Relaxed crystal structures

TlFe2S2 (I4/mmm), relaxed in PBEsol:
{"group": "I4/mmm", "cell": {"a": 3.631, "c": 12.714}, "sites": [["Tl", "2a", 0, 0, 0], ["Fe", "4d", 0, 0.5, 0.25], ["S", "4e", 0, 0, 0.3408]]}
